Relaxed structures from a DFT study of CF4 adsorbed on hydroxylated monoclinic ZrO2(-111), with 4.5 bridging OH per nm²

They can include metastable forms and reference structures, such as a clean host or a free molecule. Learned potentials proposed many of the starting structures, and made any amorphous part.

A slab (CF4H12O78Zr36), relaxed in r2SCAN+rVV10 with the first 45 atoms held:
131
Lattice="11.9703 0 0 -4.9808 11.1149 0 0 0 27" pbc="T T F"
H 0.136 2.003 5.001
H 6.455 5.707 5.001
H 0.808 9.414 5
H 7.439 2.711 5.131
H 1.79 6.416 5.131
H -3.862 10.115 5.135
O -0.314 2.757 5.399
O 6.005 6.461 5.4
O 0.357 10.167 5.4
O 7.946 3.331 5.665
O 2.297 7.037 5.664
O -3.355 10.739 5.665
O 10.665 0.424 6.316
O 5.014 4.129 6.315
O -0.636 7.834 6.316
O 4.149 0.677 6.63
O 8.146 0.699 6.563
Zr 9.684 2.355 6.648
O -1.501 4.382 6.631
O 2.496 4.404 6.561
Zr 4.033 6.059 6.648
O -3.155 8.109 6.562
O 4.819 8.087 6.63
Zr -1.617 9.764 6.647
Zr 3.741 2.632 7.046
Zr -1.91 6.337 7.046
Zr 4.411 10.042 7.046
Zr 6.226 0.108 7.101
Zr 0.575 3.813 7.1
Zr 6.894 7.518 7.101
O 1.75 2.014 7.175
O 8.07 5.719 7.178
O 2.42 9.424 7.178
Zr 0.501 0.4 7.405
Zr 6.821 4.106 7.405
Zr 1.17 7.811 7.405
O 5.89 2.14 7.743
O 0.24 5.845 7.743
O 6.559 9.55 7.743
O -0.659 2.231 8.026
O 5.661 5.936 8.027
O 0.011 9.641 8.027
O 8.57 3.07 8.241
O 2.919 6.775 8.241
O -2.731 10.48 8.24
O 3.797 3.014 8.989
O -1.853 6.718 8.988
O 4.468 10.424 8.988
O 6.684 0.197 9.318
O 1.037 3.901 9.319
O 7.355 7.605 9.317
O 0.242 0.316 9.546
O 6.561 4.021 9.546
O 0.911 7.724 9.546
Zr 5.559 2.032 9.847
Zr -0.088 5.735 9.844
Zr 6.231 9.44 9.844
O 4.245 0.464 10.011
O -1.404 4.169 10.01
O 4.916 7.874 10.009
Zr -0.283 2.341 10.171
Zr 6.037 6.045 10.17
Zr 0.386 9.75 10.169
Zr 8.62 3.557 10.262
Zr 2.969 7.263 10.261
Zr -2.682 10.966 10.262
O 9.743 1.726 10.421
O 4.092 5.432 10.421
O -1.559 9.135 10.419
Zr 8.424 0.16 10.583
Zr 2.777 3.863 10.59
Zr -2.876 7.568 10.585
O 1.777 1.875 10.887
O 8.097 5.58 10.885
O 2.446 9.287 10.881
O 7.303 1.996 11.11
O 1.653 5.699 11.114
O -3.999 9.403 11.111
O 4.54 2.882 11.446
O -1.111 6.584 11.441
O 5.209 10.29 11.44
O -0.226 2.839 12.197
O 6.098 6.547 12.195
O 0.444 10.244 12.195
O 8.997 3.662 12.396
O 3.346 7.373 12.392
O -2.305 11.067 12.394
O 8.097 0.05 12.687
O 2.446 3.754 12.697
O -3.204 7.458 12.691
Zr 1.528 1.78 13.024
Zr 7.847 5.485 13.024
Zr 2.197 9.192 13.021
O 0.27 0.178 13.254
Zr 7.764 2.086 13.324
O 6.588 3.884 13.25
Zr 2.115 5.793 13.325
O 0.939 7.589 13.251
Zr -3.534 9.495 13.328
Zr 4.601 3.263 13.39
Zr -1.049 6.965 13.379
Zr 5.271 10.673 13.377
O 9.839 1.517 13.799
Zr -1.35 3.54 13.788
O 4.188 5.233 13.787
Zr 4.971 7.252 13.781
O -1.461 8.924 13.798
Zr -0.679 10.95 13.784
O 5.845 1.486 13.854
O 0.195 5.2 13.872
O 6.514 8.904 13.869
O 3.325 1.756 14.113
O -2.326 5.467 14.118
O 3.995 9.178 14.116
O 0.395 2.563 14.765
O 6.707 6.266 14.767
O 1.064 9.973 14.764
O 8.641 3.139 15.031
O 2.997 6.854 15.028
O -2.653 10.548 15.032
H 0.908 3.193 15.282
H 7.217 6.896 15.286
H 1.575 10.604 15.282
H 1.872 0.185 15.427
H 8.185 3.891 15.425
H 2.544 7.607 15.423
F 5.026 3.471 16.027
F 2.962 4.037 16.399
C 4.185 4.043 16.907
F 4.578 5.269 17.149
F 4.202 3.332 18.019

A slab (CF4H12O78Zr36), relaxed in r2SCAN+rVV10 with the first 45 atoms held:
131
Lattice="11.9703 0 0 -4.9808 11.1149 0 0 0 27" pbc="T T F"
H 0.136 2.003 5.001
H 6.455 5.707 5.001
H 0.808 9.414 5
H 7.439 2.711 5.131
H 1.79 6.416 5.131
H -3.862 10.115 5.135
O -0.314 2.757 5.399
O 6.005 6.461 5.4
O 0.357 10.167 5.4
O 7.946 3.331 5.665
O 2.297 7.037 5.664
O -3.355 10.739 5.665
O 10.665 0.424 6.316
O 5.014 4.129 6.315
O -0.636 7.834 6.316
O 4.149 0.677 6.63
O 8.146 0.699 6.563
Zr 9.684 2.355 6.648
O -1.501 4.382 6.631
O 2.496 4.404 6.561
Zr 4.033 6.059 6.648
O -3.155 8.109 6.562
O 4.819 8.087 6.63
Zr -1.617 9.764 6.647
Zr 3.741 2.632 7.046
Zr -1.91 6.337 7.046
Zr 4.411 10.042 7.046
Zr 6.226 0.108 7.101
Zr 0.575 3.813 7.1
Zr 6.894 7.518 7.101
O 1.75 2.014 7.175
O 8.07 5.719 7.178
O 2.42 9.424 7.178
Zr 0.501 0.4 7.405
Zr 6.821 4.106 7.405
Zr 1.17 7.811 7.405
O 5.89 2.14 7.743
O 0.24 5.845 7.743
O 6.559 9.55 7.743
O -0.659 2.231 8.026
O 5.661 5.936 8.027
O 0.011 9.641 8.027
O 8.57 3.07 8.241
O 2.919 6.775 8.241
O -2.731 10.48 8.24
O 3.797 3.012 8.988
O -1.853 6.719 8.987
O 4.466 10.424 8.989
O 6.687 0.196 9.32
O 1.036 3.9 9.317
O 7.354 7.607 9.318
O 0.242 0.316 9.545
O 6.561 4.019 9.546
O 0.911 7.725 9.546
Zr 5.563 2.03 9.844
Zr -0.088 5.735 9.844
Zr 6.229 9.442 9.847
O 4.247 0.464 10.01
O -1.404 4.169 10.009
O 4.915 7.874 10.012
Zr -0.283 2.34 10.169
Zr 6.036 6.045 10.169
Zr 0.387 9.751 10.171
Zr 8.62 3.558 10.261
Zr 2.968 7.261 10.262
Zr -2.681 10.967 10.261
O 9.742 1.727 10.421
O 4.091 5.43 10.419
O -1.558 9.136 10.42
Zr 8.428 0.158 10.59
Zr 2.774 3.863 10.585
Zr -2.876 7.57 10.583
O 1.777 1.875 10.885
O 8.096 5.582 10.881
O 2.446 9.285 10.887
O 7.303 1.994 11.114
O 1.651 5.698 11.112
O -3.998 9.406 11.11
O 4.539 2.879 11.441
O -1.111 6.585 11.44
O 5.209 10.291 11.446
O -0.222 2.841 12.194
O 6.094 6.538 12.195
O 0.443 10.248 12.198
O 8.996 3.668 12.392
O 3.345 7.362 12.394
O -2.304 11.072 12.395
O 8.096 0.049 12.697
O 2.446 3.753 12.691
O -3.204 7.46 12.687
Zr 1.527 1.78 13.023
Zr 7.847 5.487 13.021
Zr 2.198 9.19 13.025
O 0.268 0.179 13.25
Zr 7.765 2.088 13.325
O 6.589 3.884 13.252
Zr 2.117 5.789 13.327
O 0.939 7.588 13.255
Zr -3.537 9.495 13.323
Zr 4.601 3.26 13.379
Zr -1.049 6.968 13.377
Zr 5.271 10.673 13.391
O 9.838 1.527 13.786
Zr -1.349 3.547 13.781
O 4.189 5.219 13.798
Zr 4.971 7.245 13.784
O -1.462 8.926 13.799
Zr -0.681 10.95 13.788
O 5.845 1.494 13.872
O 0.194 5.198 13.869
O 6.515 8.896 13.853
O 3.324 1.762 14.118
O -2.325 5.472 14.116
O 3.994 9.166 14.114
O 0.387 2.56 14.767
O 6.714 6.268 14.764
O 1.063 9.972 14.765
O 8.649 3.148 15.028
O 2.998 6.842 15.032
O -2.66 10.549 15.03
H 0.897 3.19 15.287
H 7.225 6.899 15.283
H 1.574 10.601 15.284
H 1.864 0.187 15.424
H 8.197 3.902 15.424
H 2.542 7.595 15.427
F 5.708 10.885 16.025
F 8.629 0.341 16.411
C 9.856 0.348 16.908
F 10.251 1.574 17.144
F 4.9 10.755 18.023

A slab (CF4H12O78Zr36), relaxed in r2SCAN+rVV10 with the first 45 atoms held:
131
Lattice="11.9703 0 0 -4.9808 11.1149 0 0 0 27" pbc="T T F"
H 0.136 2.003 5.001
H 6.455 5.707 5.001
H 0.808 9.414 5
H 7.439 2.711 5.131
H 1.79 6.416 5.131
H -3.862 10.115 5.135
O -0.314 2.757 5.399
O 6.005 6.461 5.4
O 0.357 10.167 5.4
O 7.946 3.331 5.665
O 2.297 7.037 5.664
O -3.355 10.739 5.665
O 10.665 0.424 6.316
O 5.014 4.129 6.315
O -0.636 7.834 6.316
O 4.149 0.677 6.63
O 8.146 0.699 6.563
Zr 9.684 2.355 6.648
O -1.501 4.382 6.631
O 2.496 4.404 6.561
Zr 4.033 6.059 6.648
O -3.155 8.109 6.562
O 4.819 8.087 6.63
Zr -1.617 9.764 6.647
Zr 3.741 2.632 7.046
Zr -1.91 6.337 7.046
Zr 4.411 10.042 7.046
Zr 6.226 0.108 7.101
Zr 0.575 3.813 7.1
Zr 6.894 7.518 7.101
O 1.75 2.014 7.175
O 8.07 5.719 7.178
O 2.42 9.424 7.178
Zr 0.501 0.4 7.405
Zr 6.821 4.106 7.405
Zr 1.17 7.811 7.405
O 5.89 2.14 7.743
O 0.24 5.845 7.743
O 6.559 9.55 7.743
O -0.659 2.231 8.026
O 5.661 5.936 8.027
O 0.011 9.641 8.027
O 8.57 3.07 8.241
O 2.919 6.775 8.241
O -2.731 10.48 8.24
O 3.797 3.012 8.988
O -1.854 6.718 8.988
O 4.467 10.423 8.99
O 6.687 0.196 9.32
O 1.035 3.9 9.316
O 7.354 7.607 9.319
O 0.242 0.315 9.546
O 6.561 4.02 9.546
O 0.911 7.725 9.546
Zr 5.562 2.03 9.844
Zr -0.088 5.735 9.843
Zr 6.229 9.443 9.848
O 4.246 0.464 10.01
O -1.404 4.169 10.01
O 4.915 7.874 10.013
Zr -0.283 2.341 10.17
Zr 6.036 6.046 10.171
Zr 0.387 9.751 10.17
Zr 8.619 3.558 10.261
Zr 2.968 7.26 10.262
Zr -2.681 10.967 10.261
O 9.742 1.727 10.419
O 4.091 5.429 10.418
O -1.56 9.136 10.418
Zr 8.428 0.159 10.59
Zr 2.774 3.863 10.585
Zr -2.876 7.57 10.585
O 1.776 1.875 10.884
O 8.095 5.582 10.883
O 2.447 9.284 10.885
O 7.303 1.996 11.113
O 1.65 5.697 11.111
O -3.999 9.406 11.114
O 4.54 2.881 11.441
O -1.111 6.586 11.44
O 5.213 10.295 11.448
O -0.224 2.837 12.195
O 6.092 6.54 12.198
O 0.441 10.244 12.194
O 8.995 3.667 12.394
O 3.342 7.357 12.393
O -2.304 11.073 12.394
O 8.092 0.049 12.694
O 2.446 3.754 12.69
O -3.206 7.458 12.689
Zr 1.526 1.781 13.023
Zr 7.847 5.487 13.023
Zr 2.195 9.188 13.02
O 0.272 0.178 13.264
Zr 7.766 2.087 13.323
O 6.589 3.884 13.26
Zr 2.116 5.789 13.328
O 0.938 7.587 13.262
Zr -3.532 9.495 13.324
Zr 4.601 3.26 13.379
Zr -1.049 6.964 13.378
Zr 5.272 10.673 13.392
O 9.839 1.523 13.777
Zr -1.351 3.543 13.786
O 4.189 5.219 13.8
Zr 4.97 7.244 13.789
O -1.461 8.923 13.792
Zr -0.68 10.952 13.787
O 5.843 1.493 13.869
O 0.193 5.196 13.868
O 6.52 8.901 13.878
O 3.324 1.765 14.117
O -2.327 5.469 14.119
O 3.993 9.165 14.098
O 0.39 2.563 14.766
O 6.714 6.269 14.765
O 1.065 9.977 14.763
O 8.655 3.136 15.031
O 3.002 6.845 15.032
O -2.634 10.552 15.027
H 0.9 3.2 15.279
H 7.226 6.906 15.276
H 1.574 10.622 15.266
H 1.899 0.193 15.422
H 8.203 3.889 15.429
H 2.547 7.599 15.425
F 5.537 10.815 16.106
F 5.239 8.769 16.788
F 7.18 9.7 16.974
C 5.879 9.9 17.025
F 5.539 10.36 18.214
